Relaxed structures: Pca21 Bi2MoO6(120) on I-42d CuInS2(103)

1 cell of Bi2MoO6(120) on 2 of CuInS2(103), with [001] along [010]; the film is strained by +1.7% and +0.4% in the plane and −0.1% along its normal. The learned potential PET-MAD placed the film on the substrate, for up to three pairs of terminations. DFT then relaxed up to 6 Å on each side of the interface, with the rest of the substrate held and the rest of the film rigid, and the same atoms of each slab alone.

The interface (32 Bi, 32 Cu, 32 In, 16 Mo, 96 O and 64 S atoms), relaxed in r2SCAN+rVV10:
272
Lattice="5.4971 0 0 0 19.8802 0 0 0 57.6" pbc="T T F"
S 1.48 9.697 6.839
S 4.228 19.637 6.839
Cu 2.813 1.105 7.624
S 1.555 6.146 7.613
Cu 0.065 11.045 7.624
S 4.303 16.087 7.613
Cu 0.409 8.055 7.96
Cu 3.158 17.995 7.96
In 0.388 4.387 8.641
In 3.136 14.327 8.641
S 1.416 2.138 8.841
S 4.165 12.078 8.841
In 5.398 0.118 8.937
In 2.65 10.058 8.937
S 4.122 8.059 9.343
S 1.374 17.999 9.343
Cu 2.554 6.288 9.649
Cu 5.303 16.228 9.649
S 3.955 4.421 10.181
S 1.206 14.361 10.181
Cu 2.846 2.458 10.645
Cu 0.097 12.398 10.645
S 4.157 0.634 11.065
S 1.408 10.574 11.065
In 5.477 8.569 11.348
In 2.728 18.509 11.348
S 1.538 6.65 11.716
S 4.286 16.59 11.716
In 0 4.74 12.131
In 2.748 14.681 12.131
S 1.374 2.693 12.426
S 4.123 12.633 12.426
Cu 0 0.91 12.898
Cu 2.748 10.85 12.898
S 3.963 8.935 13.282
S 1.215 18.875 13.282
Cu 2.748 7.02 13.666
Cu 0 16.96 13.666
S 4.123 5.238 14.139
S 1.374 15.178 14.139
In 2.748 3.19 14.433
In 0 13.13 14.433
S 4.282 1.275 14.817
S 1.534 11.215 14.817
In 0 9.3 15.201
In 2.748 19.241 15.201
S 1.374 7.253 15.495
S 4.123 17.193 15.495
Cu 0 5.47 15.968
Cu 2.748 15.41 15.968
S 1.215 3.555 16.352
S 3.963 13.495 16.352
Cu 0 1.64 16.736
Cu 2.748 11.58 16.736
S 4.123 9.798 17.209
S 1.374 19.738 17.209
In 2.748 7.75 17.503
In 0 17.69 17.503
S 4.282 5.835 17.887
S 1.534 15.775 17.887
In 2.748 3.92 18.271
In 0 13.86 18.271
S 4.123 1.873 18.565
S 1.374 11.813 18.565
Cu 2.748 0.09 19.038
Cu 0 10.03 19.038
S 1.215 8.115 19.422
S 3.963 18.055 19.422
Cu 0 6.2 19.806
Cu 2.748 16.14 19.806
S 1.374 4.418 20.279
S 4.123 14.358 20.279
In 0 2.37 20.573
In 2.748 12.31 20.573
S 1.534 0.455 20.957
S 4.282 10.395 20.957
In 2.748 8.48 21.341
In 0 18.42 21.341
S 4.123 6.433 21.635
S 1.374 16.373 21.635
Cu 2.748 4.65 22.108
Cu 0 14.59 22.108
S 3.963 2.735 22.492
S 1.215 12.675 22.492
Cu 2.748 0.82 22.876
Cu 0 10.76 22.876
S 1.374 8.978 23.349
S 4.123 18.918 23.349
In 0 6.93 23.643
In 2.748 16.87 23.643
S 1.534 5.015 24.027
S 4.282 14.955 24.027
In 0 3.1 24.411
In 2.748 13.04 24.411
S 1.374 1.053 24.705
S 4.123 10.993 24.705
Cu 2.748 9.21 25.178
Cu 0 19.15 25.178
S 3.933 7.261 25.474
S 1.228 17.24 25.598
Cu 2.708 5.39 25.972
Cu 5.417 15.374 26.017
S 4.057 3.555 26.361
S 1.339 13.571 26.384
In 5.455 11.512 26.738
In 2.675 1.534 26.793
S 1.388 9.545 26.926
S 4.282 19.538 27.116
In 0.023 7.493 27.397
In 2.713 17.672 27.559
S 1.367 5.487 27.821
S 4.132 15.631 27.95
Cu 5.492 3.714 28.108
Cu 2.808 13.787 28.107
Cu 2.712 10.053 28.713
S 3.967 11.913 28.668
S 1.197 1.904 28.778
S 3.683 8.026 28.849
Cu 5.409 0.028 29.133
S 1.397 18.188 29.593
S 4.104 4.183 29.856
S 1.427 13.988 29.943
In 0.165 16.148 29.897
In 2.501 6.254 30.006
S 1.326 10.126 30.472
In 2.75 2.258 30.797
O 0.644 6.994 30.814
In 5.386 12.078 30.791
S 3.882 0.102 30.85
O 3.988 8.97 31.355
Mo 5.465 8.345 31.926
O 0.276 16.063 32.097
Bi 5.161 4.601 32.219
O 3.94 12.527 32.245
O 3.164 5.547 32.273
Bi 2.544 14.161 32.348
O 1.419 2.586 32.437
O 4.185 2.723 32.678
O 1.243 12.546 32.721
O 1.99 7.917 32.829
Bi 5.415 0.91 32.861
Bi 2.416 10.594 32.935
O 0.294 9.812 33.062
O 4.803 7.28 33.246
O 3.654 17.454 33.193
Mo 5.09 16.651 33.691
Mo 2.775 6.684 33.8
Bi 2.578 2.763 34.526
O 1.442 5.716 34.451
O 1.656 15.489 34.489
O 4.445 15.275 34.63
Bi 5.346 12.574 34.731
O 0.363 17.895 34.745
O 4.127 0.964 34.773
O 4.119 5.288 34.87
O 1.435 0.948 34.956
O 4.099 10.854 35.034
O 1.383 10.963 35.006
O 3.169 7.82 35.18
O 0.447 3.402 35.396
Bi 5.35 9.046 35.398
O 3.002 13.335 35.442
Bi 2.636 19.005 35.397
Mo 2.58 15.055 35.931
Mo 5.437 5.079 36.069
O 3.213 16.695 36.537
Bi 5.35 1.319 36.594
O 0.322 6.787 36.584
Bi 2.625 11.2 36.744
O 3.174 2.375 36.967
O 0.3 12.33 36.966
O 1.283 14.787 37.111
O 4.149 19.294 37.069
O 1.808 4.763 37.167
O 4.062 9.314 37.219
O 1.348 9.375 37.165
O 1.396 19.262 37.218
O 4.563 4.544 37.514
Bi 2.527 7.588 37.468
Bi 5.34 17.519 37.479
O 4.028 14.355 37.632
Mo 2.643 3.625 38.244
Mo 5.391 13.492 38.352
O 1.28 2.766 38.968
Bi 5.281 9.521 39.126
O 1.814 12.582 39.089
Bi 2.601 19.474 39.115
O 1.319 7.803 39.379
O 4.141 17.734 39.379
O 4.028 2.345 39.514
O 4.064 7.732 39.486
O 4.576 12.373 39.456
O 1.399 17.67 39.476
O 3.066 4.794 39.621
O 0.414 14.779 39.589
O 0.414 0.379 39.85
Bi 5.269 5.878 39.947
O 3.056 10.292 39.937
Bi 2.588 15.832 39.936
Mo 2.641 11.991 40.545
Mo 5.391 2.006 40.585
O 0.309 3.71 41.192
Bi 2.527 8.11 41.184
Bi 5.346 18.035 41.19
O 3.164 13.623 41.279
O 0.316 9.204 41.509
O 3.163 19.102 41.54
O 1.32 6.261 41.649
O 1.28 11.655 41.62
O 1.825 1.628 41.677
O 1.396 16.141 41.75
O 4.142 16.204 41.654
O 4.062 6.193 41.75
O 4.563 1.423 42.045
Bi 2.527 4.467 41.999
Bi 5.34 14.398 42.01
O 4.028 11.234 42.164
Mo 2.643 0.504 42.775
Mo 5.391 10.371 42.883
O 1.28 19.525 43.5
O 1.814 9.461 43.621
Bi 2.601 16.353 43.647
Bi 5.281 6.4 43.657
O 1.319 4.682 43.91
O 4.141 14.613 43.91
O 4.064 4.611 44.018
O 4.576 9.252 43.988
O 1.399 14.549 44.008
O 4.028 19.104 44.046
O 0.414 11.658 44.121
O 3.066 1.673 44.152
Bi 5.317 2.811 44.505
Bi 2.545 12.571 44.463
O 3.116 7.197 44.565
O 0.503 17.221 44.684
Mo 2.616 8.87 45.081
Mo 5.365 18.878 45.163
O 0.324 0.703 45.58
O 3.066 10.617 45.659
Bi 5.387 14.823 45.715
Bi 2.615 4.891 45.76
O 5.319 6.223 46.048
O 1.205 8.529 46.054
O 3.206 16.085 46.147
O 1.315 3.152 46.231
O 4.062 3.134 46.301
O 1.394 12.986 46.295
O 4.138 13.012 46.306
Bi 2.454 1.256 46.617
Bi 5.323 10.995 46.627
O 4.419 18.593 46.703
O 1.589 18.629 46.757
O 3.88 8.546 46.964
Mo 2.39 17.115 47.401
Mo 5.32 7.278 47.529
O 1.045 16.134 47.899
O 1.506 6.195 48.034
Bi 2.727 12.858 48.033
O 1.524 11.104 48.244
O 1.069 1.172 48.284
Bi 5.123 3.047 48.276
O 3.946 1.139 48.445
O 4.102 11.228 48.387
O 0.641 8.602 48.536
O 4.297 6.433 48.597
Bi 5.274 19.416 48.602
Bi 2.712 9.39 48.744
O 3.135 3.91 48.935
O 3.28 17.457 48.852
Mo 2.11 5.28 49.539
O 0.687 4.484 50.148
O 2.682 6.298 50.778

The strained slab of Pca21 Bi2MoO6(120) alone (32 Bi, 16 Mo and 96 O atoms), relaxed in r2SCAN+rVV10:
144
Lattice="5.4971 0 0 0 19.8802 0 0 0 33.6" pbc="T T F"
O 0.171 7.772 6.596
O 3.418 9.307 7.165
Mo 4.889 8.669 7.815
O 0.242 10.142 8.474
O 0.61 16.583 8.497
O 3.071 5.469 8.618
Bi 2.533 14.403 8.741
Bi 5.15 4.685 8.855
O 1.179 12.809 8.932
O 4.063 2.861 9.025
O 3.776 12.74 9.014
O 1.145 2.855 9.096
O 1.495 7.768 9.107
Bi 2.293 10.875 9.077
Bi 5.373 1.157 9.278
O 4.334 7.616 9.252
O 3.843 17.844 9.442
Mo 2.583 6.703 9.883
Mo 5.139 16.779 9.908
O 4.277 15.2 10.317
O 1.596 15.252 10.63
O 1.41 5.463 10.695
Bi 5.168 12.673 10.67
Bi 2.485 2.939 10.763
O 4.293 5.233 10.931
O 1.349 0.927 11.003
O 1.251 10.859 11.032
O 4.129 0.978 11.055
O 3.971 10.78 11.076
O 0.452 17.717 11.25
O 3.029 7.675 11.403
Bi 5.196 9.011 11.552
Bi 2.584 19.006 11.587
O 0.416 3.296 11.824
O 3.023 13.31 11.755
Mo 2.561 14.997 12.155
Mo 5.476 5.061 12.313
O 3.34 16.612 12.515
O 0.303 6.771 12.817
Bi 2.484 11.147 12.826
Bi 5.287 1.299 12.887
O 0.339 12.366 13.208
O 3.168 2.317 13.274
O 1.267 9.334 13.298
O 1.269 14.911 13.331
O 4.079 19.255 13.305
O 1.821 4.785 13.372
O 4.037 9.308 13.431
O 1.371 19.256 13.43
O 4.538 4.539 13.726
Bi 2.502 7.583 13.68
Bi 5.315 17.513 13.691
O 4.003 14.349 13.845
Mo 2.618 3.62 14.456
Mo 5.366 13.486 14.564
O 1.256 2.76 15.181
Bi 5.256 9.515 15.339
O 1.79 12.576 15.302
Bi 2.576 19.468 15.328
O 1.294 7.798 15.591
O 4.117 17.728 15.591
O 4.004 2.339 15.727
O 4.04 7.726 15.699
O 4.551 12.368 15.668
O 1.374 17.665 15.689
O 3.041 4.789 15.833
O 0.389 14.773 15.802
O 0.39 0.374 16.063
O 3.031 10.286 16.149
Bi 2.564 15.827 16.148
Bi 5.244 5.872 16.159
Mo 5.366 2 16.798
Mo 2.616 11.986 16.757
O 0.284 3.705 17.404
Bi 2.502 8.104 17.396
Bi 5.321 18.029 17.403
O 3.139 13.617 17.491
O 0.292 9.199 17.721
O 1.256 11.65 17.833
O 3.138 19.097 17.752
O 1.8 1.622 17.89
O 1.295 6.255 17.861
O 4.117 16.198 17.866
O 4.037 6.187 17.963
O 1.371 16.135 17.962
Bi 2.502 4.462 18.211
Bi 5.315 14.392 18.223
O 4.538 1.418 18.257
O 4.003 11.228 18.376
Mo 2.618 0.499 18.988
Mo 5.366 10.365 19.096
O 1.256 19.52 19.712
O 1.79 9.455 19.833
Bi 5.256 6.394 19.87
Bi 2.576 16.347 19.859
O 1.294 4.677 20.123
O 4.117 14.607 20.123
O 4.04 4.606 20.23
O 4.551 9.247 20.2
O 1.374 14.544 20.22
O 0.389 11.652 20.333
O 4.004 19.099 20.258
O 3.041 1.668 20.364
Bi 5.292 2.806 20.718
Bi 2.52 12.565 20.675
O 3.091 7.192 20.778
O 0.478 17.216 20.897
Mo 2.592 8.864 21.294
Mo 5.34 18.873 21.376
O 0.299 0.698 21.793
O 3.041 10.612 21.872
Bi 5.363 14.818 21.927
Bi 2.591 4.885 21.973
O 5.294 6.218 22.261
O 1.18 8.524 22.267
O 1.291 3.147 22.444
O 3.182 16.079 22.359
O 4.037 3.129 22.513
O 1.369 12.981 22.508
O 4.114 13.007 22.518
Bi 2.429 1.251 22.829
Bi 5.298 10.989 22.839
O 4.394 18.587 22.915
O 1.564 18.623 22.97
O 3.855 8.54 23.177
Mo 2.365 17.11 23.613
Mo 5.295 7.273 23.742
O 1.02 16.129 24.111
O 1.481 6.189 24.247
Bi 2.703 12.852 24.245
O 1.044 1.167 24.496
Bi 5.098 3.041 24.489
O 1.5 11.099 24.456
O 4.077 11.222 24.599
O 3.921 1.134 24.658
O 0.616 8.597 24.749
O 4.272 6.428 24.81
Bi 5.25 19.411 24.814
Bi 2.687 9.385 24.957
O 3.11 3.904 25.147
O 3.256 17.451 25.064
Mo 2.085 5.274 25.751
O 0.662 4.479 26.36
O 2.657 6.293 26.991

The interface (32 Bi, 32 Cu, 32 In, 16 Mo, 96 O and 64 S atoms), relaxed in r2SCAN+rVV10:
272
Lattice="5.4971 0 0 0 19.8802 0 0 0 57.6" pbc="T T F"
S 1.48 9.697 6.543
S 4.228 19.637 6.543
Cu 2.813 1.105 7.328
S 1.555 6.146 7.316
Cu 0.065 11.045 7.328
S 4.303 16.087 7.316
Cu 0.409 8.055 7.663
Cu 3.158 17.995 7.663
In 0.388 4.387 8.345
In 3.136 14.327 8.345
S 1.416 2.138 8.544
S 4.165 12.078 8.544
In 5.398 0.118 8.64
In 2.65 10.058 8.64
S 4.122 8.059 9.046
S 1.374 17.999 9.046
Cu 2.554 6.288 9.352
Cu 5.303 16.228 9.352
S 3.955 4.421 9.884
S 1.206 14.361 9.884
Cu 2.846 2.458 10.348
Cu 0.097 12.398 10.348
S 4.157 0.634 10.768
S 1.408 10.574 10.768
In 5.477 8.569 11.051
In 2.728 18.509 11.051
S 1.538 6.65 11.419
S 4.286 16.59 11.419
In 0 4.74 11.834
In 2.748 14.681 11.834
S 1.374 2.693 12.129
S 4.123 12.633 12.129
Cu 0 0.91 12.601
Cu 2.748 10.85 12.601
S 3.963 8.935 12.985
S 1.215 18.875 12.985
Cu 2.748 7.02 13.369
Cu 0 16.96 13.369
S 4.123 5.238 13.842
S 1.374 15.178 13.842
In 2.748 3.19 14.136
In 0 13.13 14.136
S 4.282 1.275 14.52
S 1.534 11.215 14.52
In 0 9.3 14.904
In 2.748 19.241 14.904
S 1.374 7.253 15.199
S 4.123 17.193 15.199
Cu 0 5.47 15.671
Cu 2.748 15.41 15.671
S 1.215 3.555 16.055
S 3.963 13.495 16.055
Cu 0 1.64 16.439
Cu 2.748 11.58 16.439
S 4.123 9.798 16.912
S 1.374 19.738 16.912
In 2.748 7.75 17.206
In 0 17.69 17.206
S 4.282 5.835 17.59
S 1.534 15.775 17.59
In 2.748 3.92 17.974
In 0 13.86 17.974
S 4.123 1.873 18.268
S 1.374 11.813 18.268
Cu 2.748 0.09 18.741
Cu 0 10.03 18.741
S 1.215 8.115 19.125
S 3.963 18.055 19.125
Cu 0 6.2 19.509
Cu 2.748 16.14 19.509
S 1.374 4.418 19.982
S 4.123 14.358 19.982
In 0 2.37 20.276
In 2.748 12.31 20.276
S 1.534 0.455 20.66
S 4.282 10.395 20.66
In 2.748 8.48 21.044
In 0 18.42 21.044
S 4.123 6.433 21.338
S 1.374 16.373 21.338
Cu 2.748 4.65 21.811
Cu 0 14.59 21.811
S 3.963 2.735 22.195
S 1.215 12.675 22.195
Cu 2.748 0.82 22.579
Cu 0 10.76 22.579
S 1.374 8.978 23.052
S 4.123 18.918 23.052
In 0 6.93 23.346
In 2.748 16.87 23.346
S 1.534 5.015 23.73
S 4.282 14.955 23.73
In 0 3.1 24.114
In 2.748 13.04 24.114
S 1.374 1.053 24.408
S 4.123 10.993 24.408
Cu 2.748 9.21 24.881
Cu 0 19.15 24.881
S 3.945 7.303 25.257
S 1.224 17.227 25.276
Cu 2.728 5.4 25.652
Cu 5.488 15.321 25.683
S 4.112 3.607 26.084
S 1.346 13.505 26.152
In 2.792 1.536 26.393
In 5.376 11.516 26.521
S 1.472 9.622 26.798
S 4.366 19.536 26.777
In 5.448 7.704 27.201
In 2.79 17.716 27.17
S 1.23 5.563 27.392
S 3.956 15.491 27.419
Cu 0.043 3.607 27.87
Cu 2.544 13.752 28.127
S 1.372 1.834 28.335
S 3.91 11.895 28.519
Cu 0.134 19.848 28.688
Cu 2.504 10.029 28.814
In 0.362 15.872 28.854
S 3.845 8.12 29.079
In 2.875 5.854 29.175
S 1.425 18.013 29.194
S 4.298 4.003 29.74
S 1.494 14.188 30.125
S 4.261 0.048 30.461
In 2.833 2.052 30.459
In 5.483 12.221 30.473
S 1.55 10.428 30.806
O 1.753 5.641 30.954
O 0.935 2.915 31.052
Bi 0.35 8.088 31.396
Mo 0.634 4.512 31.84
O 4.965 5.902 32.109
O 5.008 12.581 32.5
Bi 0.128 0.38 32.738
O 2.493 1.708 32.702
O 4.427 8.471 32.893
O 4.466 3.543 33.055
O 1.614 8.273 33.108
O 1.457 18.598 33.076
O 4.335 18.563 33.22
O 1.578 4.289 33.313
Bi 3.167 6.77 33.424
Bi 0.184 16.891 33.446
O 1.813 13.702 33.554
Mo 3.242 2.73 34.023
Mo 0.434 12.785 34.041
O 4.277 1.464 34.772
O 1.152 11.347 34.827
Bi 0.448 8.762 34.885
O 3.974 11.599 34.862
Bi 3.011 18.703 34.93
O 4.368 6.926 35.249
O 4.247 16.821 35.207
O 1.486 16.869 35.176
O 1.547 1.511 35.256
O 5.238 13.942 35.269
O 2.912 3.861 35.404
O 1.599 6.878 35.372
Bi 0.346 5.098 35.804
O 2.617 9.346 35.773
Bi 3.031 14.914 35.781
O 5.323 19.268 35.81
Mo 3.06 11.088 36.227
Mo 0.263 1.108 36.399
O 2.402 12.746 36.84
O 5.277 2.801 36.949
Bi 3.129 7.299 37.039
Bi 0.318 17.208 37.026
O 5.316 8.331 37.336
O 4.336 10.805 37.424
O 2.463 18.189 37.385
O 3.812 0.735 37.482
O 4.346 5.386 37.477
O 1.511 15.307 37.454
O 1.594 5.311 37.564
O 4.26 15.259 37.563
Bi 3.129 3.585 37.813
Bi 0.316 13.516 37.824
O 1.093 0.541 37.859
O 1.629 10.352 37.978
Mo 3.014 19.503 38.589
Mo 0.265 9.489 38.697
O 4.376 18.643 39.314
O 3.842 8.579 39.435
Bi 0.375 5.518 39.471
Bi 3.056 15.471 39.461
O 4.338 3.8 39.724
O 1.515 13.731 39.724
O 1.592 3.729 39.832
O 1.081 8.371 39.801
O 4.258 13.667 39.822
O 5.243 10.776 39.935
O 1.628 18.222 39.86
O 2.59 0.792 39.966
O 5.242 16.257 40.196
Bi 0.387 1.875 40.292
O 2.601 6.289 40.282
Bi 3.068 11.829 40.281
Mo 3.015 7.988 40.89
Mo 0.266 17.883 40.931
Bi 3.129 4.107 41.529
Bi 0.31 14.032 41.536
O 5.347 19.588 41.538
O 2.493 9.62 41.624
O 5.34 5.202 41.854
O 2.494 15.099 41.885
O 4.336 2.258 41.995
O 4.376 7.652 41.966
O 1.515 12.201 41.999
O 3.831 17.505 42.023
O 1.594 2.19 42.096
O 4.26 12.138 42.095
Bi 3.129 0.464 42.344
Bi 0.316 10.395 42.355
O 1.093 17.301 42.391
O 1.629 7.231 42.509
Mo 3.014 16.382 43.121
Mo 0.265 6.368 43.229
O 4.376 15.522 43.845
Bi 0.375 2.397 44.003
O 3.842 5.458 43.966
Bi 3.056 12.35 43.992
O 4.338 0.679 44.256
O 1.081 5.25 44.333
O 1.515 10.61 44.256
O 1.592 0.608 44.363
O 4.258 10.546 44.353
O 1.628 15.101 44.391
O 5.243 7.655 44.466
O 2.59 17.551 44.498
Bi 3.103 8.694 44.814
Bi 0.406 18.571 44.802
O 2.514 3.171 44.951
O 5.258 13.104 44.983
Mo 3.043 4.88 45.423
Mo 0.331 14.793 45.59
Bi 3.079 0.936 46.021
O 5.372 16.585 46.02
O 2.544 6.529 46.066
Bi 0.324 10.984 46.092
O 0.129 2.145 46.446
O 4.429 4.521 46.436
O 2.443 11.963 46.495
O 4.392 19.009 46.474
O 1.638 18.971 46.618
O 4.249 8.92 46.681
O 1.533 8.999 46.68
O 3.977 14.613 46.805
Bi 3.235 17.147 46.83
Bi 0.276 7.095 46.924
O 1.28 14.373 46.953
O 1.72 4.411 47.4
Mo 3.305 13.14 47.656
Mo 0.349 3.213 47.9
O 4.713 12.175 48.046
Bi 2.915 8.822 48.395
Bi 0.3 19.238 48.42
O 4.077 1.853 48.493
O 4.125 7.022 48.624
O 1.52 7.176 48.734
O 4.063 17.855 48.809
O 1.315 2.223 48.941
O 4.901 4.34 48.956
Bi 2.876 5.4 49.146
O 1.29 17.44 49.071
O 2.573 13.459 49.154
Mo 3.376 1.426 50.107
O 2.133 19.858 50.112
Bi 2.756 17.856 50.411
O 4.659 0.528 50.84
O 3.085 2.817 51.053

The strained slab of Pca21 Bi2MoO6(120) alone (32 Bi, 16 Mo and 96 O atoms), relaxed in r2SCAN+rVV10:
144
Lattice="5.4971 0 0 0 19.8802 0 0 0 33.6" pbc="T T F"
O 0.39 3.131 6.587
O 1.857 5.407 7.172
Bi 0.022 7.781 7.384
Mo 0.598 4.343 7.755
O 4.871 5.819 7.878
O 5.292 12.417 8.649
O 4.07 3.484 8.691
O 4.054 8.298 8.698
O 1.319 7.983 8.966
O 1.545 18.479 9.031
Bi 0.337 0.383 9.087
O 4.393 18.506 9.079
O 1.311 3.688 9.29
O 2.431 1.204 9.402
Bi 3.011 6.559 9.402
Bi 0.173 16.814 9.406
O 1.962 13.709 9.713
Mo 3.185 2.802 10.024
Mo 0.553 12.756 10.131
Bi 2.966 18.678 10.745
O 4.593 1.976 10.819
Bi 0.448 8.73 10.932
O 4.021 11.555 10.896
O 1.21 11.293 11.004
O 4.305 16.847 11.144
O 1.511 16.895 11.134
O 3.075 4.177 11.228
O 4.376 6.92 11.191
O 0.289 19.721 11.236
O 1.601 6.897 11.346
O 5.205 13.971 11.274
O 1.826 2.021 11.717
O 2.602 9.307 11.742
Bi 3.103 14.875 11.7
Bi 0.285 5.104 11.8
Mo 3.041 11.083 12.217
Mo 0.385 1.356 12.42
O 2.478 12.793 12.84
Bi 3.135 7.314 12.995
Bi 0.369 17.148 12.998
O 5.282 2.933 13.144
O 5.369 8.342 13.261
O 3.889 0.657 13.385
O 4.297 10.74 13.44
O 1.483 15.348 13.448
O 2.442 18.206 13.377
O 1.601 5.329 13.53
O 4.354 5.43 13.472
O 4.267 15.277 13.529
O 1.1 0.56 13.824
Bi 3.136 3.604 13.778
Bi 0.323 13.534 13.789
O 1.635 10.37 13.943
Mo 3.02 19.521 14.555
Mo 0.272 9.507 14.663
O 4.382 18.662 15.279
Bi 0.381 5.536 15.437
O 3.848 8.597 15.4
Bi 3.062 15.489 15.426
O 4.344 3.819 15.69
O 1.521 13.749 15.69
O 1.598 3.748 15.797
O 1.087 8.389 15.767
O 4.264 13.686 15.787
O 1.634 18.24 15.825
O 2.596 0.81 15.931
O 5.249 10.794 15.9
O 2.607 6.307 16.248
Bi 3.074 11.848 16.246
O 5.248 16.275 16.161
Bi 0.394 1.893 16.258
Mo 3.022 8.007 16.856
Mo 0.272 17.901 16.896
Bi 3.135 4.125 17.494
Bi 0.317 14.05 17.501
O 5.354 19.606 17.503
O 2.499 9.638 17.59
O 5.346 5.22 17.82
O 4.382 7.671 17.931
O 2.5 15.118 17.851
O 4.343 2.276 17.96
O 1.521 12.219 17.965
O 3.837 17.524 17.988
O 1.601 2.208 18.061
O 4.267 12.156 18.06
Bi 3.136 0.483 18.31
Bi 0.323 10.413 18.321
O 1.1 17.319 18.356
O 1.635 7.249 18.474
Mo 3.02 16.4 19.086
Mo 0.272 6.386 19.194
O 4.382 15.54 19.81
O 3.848 5.476 19.931
Bi 0.381 2.415 19.968
Bi 3.062 12.368 19.958
O 4.344 0.698 20.221
O 1.521 10.628 20.221
O 1.598 0.626 20.328
O 1.087 5.268 20.298
O 4.264 10.565 20.319
O 5.249 7.673 20.432
O 1.634 15.119 20.357
O 2.596 17.569 20.463
Bi 3.11 8.713 20.779
Bi 0.412 18.589 20.768
O 2.521 3.189 20.916
O 5.264 13.122 20.948
Mo 3.049 4.898 21.389
Mo 0.337 14.811 21.556
Bi 3.085 0.954 21.986
O 2.551 6.548 22.031
O 5.378 16.604 21.985
Bi 0.33 11.002 22.057
O 0.135 2.163 22.412
O 4.435 4.54 22.401
O 4.399 19.028 22.439
O 2.449 11.981 22.461
O 4.256 8.938 22.647
O 1.539 9.017 22.646
O 1.645 18.989 22.583
O 3.983 14.631 22.77
Bi 3.241 17.166 22.796
Bi 0.282 7.114 22.889
O 1.286 14.391 22.918
O 1.726 4.429 23.365
Mo 3.312 13.158 23.621
Mo 0.355 3.231 23.865
O 4.719 12.193 24.011
Bi 2.921 8.84 24.36
Bi 0.306 19.256 24.385
O 4.083 1.871 24.458
O 4.131 7.041 24.589
O 1.526 7.194 24.7
O 4.069 17.873 24.775
O 1.321 2.241 24.906
O 4.907 4.359 24.922
O 1.296 17.459 25.036
Bi 2.882 5.419 25.111
O 2.579 13.477 25.12
Mo 3.382 1.444 26.073
O 2.139 19.877 26.077
Bi 2.762 17.875 26.376
O 4.665 0.546 26.805
O 3.091 2.836 27.019
